Relaxed structures: R3m InGaZnO4(11-20) on R-3c ScBO3(10-11)

2 cells of InGaZnO4(11-20) on 4 of ScBO3(10-11), with [2-201] along [1-210]; the film is strained by +1.5% and +0.6% in the plane and −0.9% along its normal. The learned potential PET-MAD placed the film on the substrate, for up to three pairs of terminations. DFT then relaxed up to 6 Å on each side of the interface, with the rest of the substrate held and the rest of the film rigid, and the same atoms of each slab alone.

The interface (40 B, 22 Ga, 22 In, 208 O, 40 Sc and 22 Zn atoms), relaxed in r2SCAN+rVV10:
354
Lattice="-9.5285 0 0 -4.7643 -10.5346 0 0 0 51.2" pbc="T T F"
O -10.06 -4.659 6.717
O -5.296 -4.659 6.717
O -12.78 -7.225 7.136
O -8.016 -7.225 7.136
Sc -11.868 -5.405 7.136
Sc -7.104 -5.405 7.136
O -10.704 -8.404 7.463
O -5.939 -8.404 7.463
O -8.096 -3.702 7.639
O -3.331 -3.702 7.639
B -9.48 -3.919 7.705
B -4.716 -3.919 7.705
B -11.984 -8.194 7.778
B -7.219 -8.194 7.778
O -8.732 -1.036 8.648
O -3.967 -1.036 8.648
Sc -9.488 -7.542 8.73
Sc -4.724 -7.542 8.73
O -11.054 -6.087 8.82
O -6.29 -6.087 8.82
O -10.186 -3.474 8.812
O -5.422 -3.474 8.812
O -12.589 -8.749 8.904
O -7.825 -8.749 8.904
Sc -7.175 -2.185 8.897
Sc -2.411 -2.185 8.897
O -8.464 -5.803 9.706
O -3.699 -5.803 9.706
B -9.46 -0.641 9.707
O -6.084 -0.594 9.669
B -4.696 -0.641 9.707
O -1.32 -0.594 9.669
B -11.871 -5.822 9.88
B -7.107 -5.822 9.88
O -10.222 -8.285 10.584
O -5.458 -8.285 10.584
O -7.835 -3.049 10.612
O -3.07 -3.049 10.612
Sc -11.905 -9.588 10.694
Sc -7.141 -9.588 10.694
Sc -9.536 -4.306 10.738
Sc -4.772 -4.306 10.738
O -8.833 -0.305 10.913
O -4.068 -0.305 10.913
O -11.244 -5.487 11.042
O -6.48 -5.487 11.042
O -12.914 -7.974 11.724
B -9.529 -7.986 11.74
O -8.15 -7.974 11.724
B -4.765 -7.986 11.74
O -10.532 -2.71 11.724
O -5.767 -2.71 11.724
B -7.14 -2.724 11.766
B -2.376 -2.724 11.766
O -11.221 -10.397 12.585
O -6.457 -10.397 12.585
O -8.839 -5.13 12.585
O -4.075 -5.13 12.585
Sc -11.911 -6.404 12.742
Sc -7.146 -6.404 12.742
Sc -9.528 -1.137 12.742
Sc -4.764 -1.137 12.742
O -10.218 -7.679 12.9
O -5.454 -7.679 12.9
O -7.836 -2.411 12.9
O -3.072 -2.411 12.9
O -13.29 -10.085 13.738
B -11.911 -10.085 13.738
O -8.526 -10.085 13.738
B -7.146 -10.085 13.738
O -10.908 -4.818 13.738
B -9.528 -4.818 13.738
O -6.144 -4.818 13.738
B -4.764 -4.818 13.738
O -12.6 -7.225 14.576
O -7.836 -7.225 14.576
O -10.218 -1.958 14.576
O -5.454 -1.958 14.576
Sc -9.529 -8.499 14.734
Sc -4.764 -8.499 14.734
Sc -7.146 -3.232 14.734
Sc -2.382 -3.232 14.734
O -11.221 -9.774 14.891
O -6.457 -9.774 14.891
O -8.839 -4.506 14.891
O -4.075 -4.506 14.891
B -11.911 -6.913 15.729
O -10.531 -6.913 15.729
B -7.146 -6.913 15.729
O -5.767 -6.913 15.729
B -9.528 -1.646 15.729
O -8.149 -1.646 15.729
B -4.764 -1.646 15.729
O -3.385 -1.646 15.729
O -13.603 -9.32 16.568
O -8.839 -9.32 16.568
O -11.221 -4.053 16.568
O -6.457 -4.053 16.568
Sc -9.528 -5.327 16.725
Sc -4.764 -5.327 16.725
Sc -7.146 -0.06 16.725
Sc -2.382 -0.06 16.725
O -7.836 -6.601 16.882
O -3.072 -6.601 16.882
O -5.454 -1.334 16.882
O -0.69 -1.334 16.882
O -10.908 -9.008 17.721
B -9.528 -9.008 17.721
O -6.144 -9.008 17.721
B -4.764 -9.008 17.721
O -8.526 -3.741 17.721
B -7.146 -3.741 17.721
O -3.761 -3.741 17.721
B -2.382 -3.741 17.721
O -10.218 -6.148 18.559
O -5.454 -6.148 18.559
O -7.836 -0.88 18.559
O -3.072 -0.88 18.559
Sc -11.911 -7.422 18.716
Sc -7.146 -7.422 18.716
Sc -9.528 -2.155 18.716
Sc -4.764 -2.155 18.716
O -8.839 -8.696 18.874
O -4.075 -8.696 18.874
O -6.457 -3.429 18.874
O -1.692 -3.429 18.874
B -9.528 -5.836 19.712
O -8.149 -5.836 19.712
B -4.764 -5.836 19.712
O -3.385 -5.836 19.712
B -7.146 -0.569 19.712
O -5.767 -0.569 19.712
B -2.382 -0.569 19.712
O -1.003 -0.569 19.712
O -11.221 -8.243 20.55
O -6.457 -8.243 20.55
O -8.839 -2.975 20.55
O -4.075 -2.975 20.55
Sc -9.528 -9.517 20.708
Sc -4.764 -9.517 20.708
Sc -7.146 -4.25 20.708
Sc -2.382 -4.25 20.708
O -10.218 -5.524 20.865
O -5.454 -5.524 20.865
O -7.836 -0.257 20.865
O -3.072 -0.257 20.865
O -3.757 -7.963 21.71
B -11.91 -7.942 21.706
O -8.545 -7.937 21.688
B -7.154 -7.932 21.72
B -9.525 -2.684 21.698
O -6.121 -2.703 21.722
B -4.743 -2.675 21.717
O -1.367 -2.695 21.722
O -10.256 -10.352 22.516
O -7.805 -5.097 22.478
O -5.43 -10.323 22.564
O -3.065 -5.078 22.559
Sc -9.502 -6.371 22.703
Sc -4.835 -6.381 22.7
Sc -7.124 -1.085 22.672
Sc -2.331 -1.069 22.654
O -11.208 -7.641 22.859
O -6.512 -7.608 22.872
O -8.841 -2.368 22.861
O -4.026 -2.361 22.855
O -8.156 -10.105 23.583
B -9.54 -10.048 23.663
B -4.737 -9.897 23.67
B -7.185 -4.791 23.663
B -2.393 -4.831 23.732
O -12.918 -10.115 23.773
O -10.536 -4.762 23.77
O -5.826 -4.886 23.878
O -4.055 -7.145 24.425
O -6.385 -1.894 24.388
Sc -11.816 -8.587 24.648
O -8.829 -7.152 24.596
Sc -9.595 -3.048 24.614
O -1.579 -1.633 24.596
O -5.367 -9.175 24.666
O -7.965 -4.431 24.727
Sc -4.639 -3.143 24.717
O -10.123 -9.615 24.801
Sc -7.432 -8.717 24.943
O -3.088 -4.625 24.91
B -4.856 -7.935 25.35
B -6.951 -2.394 25.517
B -9.618 -6.717 25.642
B -2.543 -1.215 25.561
O -10.949 -7.035 25.679
O -6.139 -7.309 25.86
O -8.248 -2.133 25.92
O -3.525 -2.068 25.869
O -7.25 -10.478 26.096
O -6.121 -3.241 26.236
Sc -3.19 -6.18 26.294
O -3.906 -8.126 26.434
Sc -6.895 -5.184 26.379
O -9.039 -5.951 26.612
O -4.936 -5.507 27.395
O -7.934 -8.412 27.948
Ga -7.445 -10.26 28.028
In -5.604 -7.719 28.011
O -11.673 -5.696 28.011
O -7.769 -4.365 28.011
Ga -9.805 -5.036 28.07
O -10.226 -3.242 28.056
In -8.019 -2.193 28.089
O -7.544 -0.145 28.101
O -5.638 -9.762 28.158
O -4.353 -0.496 28.174
Zn -10.618 -9.962 28.299
Zn -3.7 -4.497 28.419
Ga -8.556 -7.699 29.533
In -13.681 -10.012 29.595
O -10.389 -8.478 29.56
O -4.02 -7.786 29.572
Zn -11.733 -7.035 29.609
O -6.703 -6.793 29.628
O -6.359 -2.563 29.638
Ga -1.376 -2.449 29.632
O -9.362 -5.954 29.654
O -3.258 -3.263 29.674
Zn -4.53 -1.697 29.667
O -2.262 -0.813 29.732
In -6.632 -4.683 29.752
O -9.145 -1.637 29.813
O -8.171 -8.562 31.226
O -12.298 -10.358 31.293
Ga -7.347 -10.331 31.27
Zn -10.473 -9.591 31.282
O -5.56 -9.507 31.29
In -5.346 -7.345 31.267
O -11.568 -5.917 31.254
Ga -9.757 -5.079 31.294
O -5.148 -5.131 31.264
O -7.977 -4.232 31.332
O -10.611 -3.386 31.296
In -7.684 -2.006 31.312
O -4.438 -0.568 31.33
Zn -3.302 -4.389 31.358
In -13.696 -9.948 32.918
O -10.356 -8.495 32.92
O -3.974 -7.76 32.918
Ga -8.538 -7.697 32.919
Zn -11.668 -7.001 32.92
O -6.744 -6.887 32.918
O -9.34 -5.96 32.918
In -6.55 -4.681 32.918
O -3.21 -3.228 32.92
O -6.356 -2.493 32.918
Ga -1.391 -2.43 32.919
Zn -4.521 -1.734 32.92
O -9.126 -1.619 32.918
O -2.194 -0.693 32.918
O -12.312 -10.393 34.558
Ga -7.346 -10.331 34.559
Zn -10.477 -9.635 34.56
O -5.553 -9.52 34.559
O -8.149 -8.594 34.559
In -5.359 -7.314 34.558
O -11.547 -5.862 34.56
Ga -9.729 -5.064 34.559
O -5.165 -5.126 34.558
Zn -3.33 -4.367 34.56
O -7.935 -4.253 34.559
O -10.531 -3.327 34.559
In -7.741 -2.047 34.558
O -4.401 -0.595 34.56
In -13.696 -9.948 36.198
O -10.356 -8.495 36.2
O -3.974 -7.76 36.198
Ga -8.538 -7.697 36.199
Zn -11.668 -7.001 36.2
O -6.744 -6.887 36.199
O -9.34 -5.96 36.199
In -6.55 -4.681 36.198
O -3.21 -3.228 36.2
O -6.356 -2.493 36.198
Ga -1.391 -2.43 36.199
Zn -4.521 -1.734 36.2
O -9.126 -1.619 36.199
O -2.194 -0.693 36.199
O -12.312 -10.393 37.838
Ga -7.346 -10.331 37.839
Zn -10.477 -9.635 37.84
O -5.553 -9.52 37.839
O -8.149 -8.594 37.839
In -5.359 -7.314 37.838
O -11.547 -5.862 37.84
Ga -9.729 -5.064 37.839
O -5.165 -5.126 37.838
Zn -3.33 -4.367 37.84
O -7.935 -4.253 37.839
O -10.531 -3.327 37.839
In -7.741 -2.047 37.838
O -4.401 -0.595 37.84
In -13.696 -9.948 39.478
O -10.356 -8.495 39.481
O -3.974 -7.76 39.478
Ga -8.538 -7.697 39.479
Zn -11.668 -7.001 39.48
O -6.744 -6.887 39.479
O -9.34 -5.96 39.479
In -6.55 -4.681 39.478
O -3.21 -3.228 39.481
O -6.356 -2.493 39.478
Ga -1.391 -2.43 39.479
Zn -4.521 -1.734 39.48
O -9.126 -1.619 39.479
O -2.194 -0.693 39.479
O -12.29 -10.368 41.119
Ga -7.348 -10.32 41.086
Zn -10.454 -9.636 41.095
O -5.559 -9.481 41.127
O -8.243 -8.637 41.111
In -5.294 -7.293 41.093
O -11.574 -5.919 41.149
Ga -9.73 -5.052 41.086
O -5.144 -5.101 41.119
Zn -3.308 -4.369 41.095
O -7.942 -4.214 41.127
O -10.625 -3.37 41.111
In -7.676 -2.026 41.093
O -4.428 -0.652 41.149
O -6.81 -6.825 42.522
O -9.192 -1.557 42.522
O -9.371 -5.964 42.685
O -2.224 -0.697 42.685
In -13.698 -9.987 42.84
O -3.98 -7.826 42.838
Ga -8.588 -7.678 42.753
Zn -11.643 -7.029 42.843
In -6.551 -4.72 42.84
O -6.362 -2.558 42.838
Ga -1.442 -2.411 42.753
Zn -4.497 -1.762 42.843
O -10.373 -8.576 42.861
O -3.226 -3.309 42.861
Zn -10.597 -10.073 44.105
Zn -3.451 -4.806 44.105
Ga -7.405 -10.13 44.206
In -5.723 -7.521 44.226
Ga -9.788 -4.863 44.206
In -8.105 -2.254 44.226
O -7.888 -8.327 44.344
O -10.27 -3.059 44.344
O -11.379 -5.775 44.427
O -5.18 -5.504 44.369
O -4.233 -0.507 44.427
O -7.562 -0.236 44.369
O -5.611 -9.613 44.481
O -7.994 -4.345 44.481

The strained slab of R3m InGaZnO4(11-20) alone (22 Ga, 22 In, 88 O and 22 Zn atoms), relaxed in r2SCAN+rVV10:
154
Lattice="-9.5285 0 0 -4.7643 -10.5346 0 0 0 30.24" pbc="T T F"
O -5.614 -9.613 6.848
O -7.996 -4.346 6.848
O -11.383 -5.772 6.899
O -5.182 -5.502 6.948
O -4.236 -0.504 6.899
O -7.564 -0.235 6.948
O -7.894 -8.338 6.984
O -10.277 -3.071 6.984
Ga -7.405 -10.131 7.117
In -5.723 -7.518 7.097
Ga -9.787 -4.864 7.117
In -8.106 -2.25 7.097
Zn -10.602 -10.07 7.221
Zn -3.455 -4.803 7.221
In -13.699 -9.987 8.483
O -10.377 -8.572 8.463
O -3.986 -7.825 8.475
Zn -11.655 -7.032 8.479
In -6.553 -4.72 8.483
O -3.231 -3.305 8.463
O -6.368 -2.557 8.475
Zn -4.508 -1.765 8.479
Ga -8.589 -7.68 8.569
O -9.37 -5.965 8.637
Ga -1.443 -2.412 8.569
O -2.223 -0.698 8.637
O -6.809 -6.831 8.795
O -9.191 -1.563 8.795
O -12.295 -10.368 10.197
Ga -7.349 -10.32 10.234
Zn -10.464 -9.638 10.225
O -5.561 -9.483 10.19
O -8.243 -8.638 10.209
In -5.293 -7.294 10.227
O -11.574 -5.915 10.171
Ga -9.731 -5.053 10.234
O -5.149 -5.101 10.197
Zn -3.317 -4.371 10.225
O -7.943 -4.215 10.19
O -10.625 -3.37 10.209
In -7.675 -2.027 10.227
O -4.428 -0.648 10.172
In -13.696 -9.949 11.838
O -10.356 -8.497 11.841
O -3.974 -7.761 11.838
Ga -8.538 -7.699 11.839
Zn -11.668 -7.002 11.841
O -6.744 -6.888 11.839
O -9.34 -5.962 11.839
In -6.55 -4.682 11.838
O -3.21 -3.229 11.841
O -6.357 -2.494 11.838
Ga -1.391 -2.431 11.839
Zn -4.522 -1.735 11.841
O -9.126 -1.621 11.839
O -2.194 -0.694 11.839
O -12.312 -10.395 13.479
Ga -7.347 -10.332 13.479
Zn -10.477 -9.636 13.481
O -5.553 -9.521 13.479
O -8.149 -8.595 13.479
In -5.359 -7.315 13.479
O -11.547 -5.863 13.481
Ga -9.729 -5.065 13.479
O -5.166 -5.128 13.479
Zn -3.33 -4.369 13.481
O -7.935 -4.254 13.479
O -10.531 -3.328 13.479
In -7.741 -2.048 13.479
O -4.401 -0.596 13.481
In -13.696 -9.949 15.119
O -10.356 -8.497 15.121
O -3.974 -7.761 15.119
Ga -8.538 -7.699 15.12
Zn -11.668 -7.002 15.121
O -6.744 -6.888 15.12
O -9.34 -5.962 15.12
In -6.55 -4.682 15.119
O -3.21 -3.229 15.121
O -6.357 -2.494 15.119
Ga -1.391 -2.431 15.12
Zn -4.522 -1.735 15.121
O -9.126 -1.621 15.12
O -2.194 -0.694 15.12
O -12.312 -10.395 16.759
Ga -7.347 -10.332 16.76
Zn -10.477 -9.636 16.761
O -5.553 -9.521 16.76
O -8.149 -8.595 16.76
In -5.359 -7.315 16.759
O -11.547 -5.863 16.761
Ga -9.729 -5.065 16.76
O -5.166 -5.128 16.759
Zn -3.33 -4.369 16.761
O -7.935 -4.254 16.76
O -10.531 -3.328 16.76
In -7.741 -2.048 16.759
O -4.401 -0.596 16.761
In -13.696 -9.949 18.399
O -10.356 -8.497 18.401
O -3.974 -7.761 18.399
Ga -8.538 -7.699 18.4
Zn -11.668 -7.002 18.401
O -6.744 -6.888 18.4
O -9.34 -5.962 18.4
In -6.55 -4.682 18.399
O -3.21 -3.229 18.401
O -6.357 -2.494 18.399
Ga -1.391 -2.431 18.4
Zn -4.522 -1.735 18.401
O -9.126 -1.621 18.4
O -2.194 -0.694 18.4
O -12.29 -10.369 20.04
Ga -7.348 -10.321 20.007
Zn -10.454 -9.637 20.016
O -5.56 -9.482 20.047
O -8.244 -8.638 20.032
In -5.294 -7.294 20.013
Ga -9.73 -5.054 20.007
O -5.144 -5.102 20.04
Zn -3.308 -4.37 20.016
O -7.942 -4.215 20.047
O -10.626 -3.371 20.032
In -7.676 -2.027 20.013
O -11.575 -5.92 20.07
O -4.428 -0.653 20.07
O -6.81 -6.826 21.443
O -9.193 -1.559 21.443
O -9.371 -5.965 21.606
O -2.225 -0.698 21.606
Ga -8.589 -7.68 21.674
Ga -1.442 -2.412 21.674
In -13.698 -9.988 21.761
O -10.373 -8.577 21.782
O -3.98 -7.827 21.759
Zn -11.643 -7.031 21.763
In -6.552 -4.721 21.761
O -3.227 -3.31 21.782
O -6.362 -2.559 21.759
Zn -4.497 -1.763 21.763
Zn -10.598 -10.074 23.026
Zn -3.451 -4.807 23.026
Ga -7.406 -10.131 23.127
In -5.724 -7.522 23.147
Ga -9.788 -4.864 23.127
In -8.106 -2.255 23.147
O -7.888 -8.328 23.264
O -11.38 -5.776 23.347
O -5.18 -5.505 23.29
O -10.27 -3.061 23.264
O -4.233 -0.508 23.347
O -7.562 -0.238 23.29
O -5.612 -9.614 23.402
O -7.994 -4.346 23.402
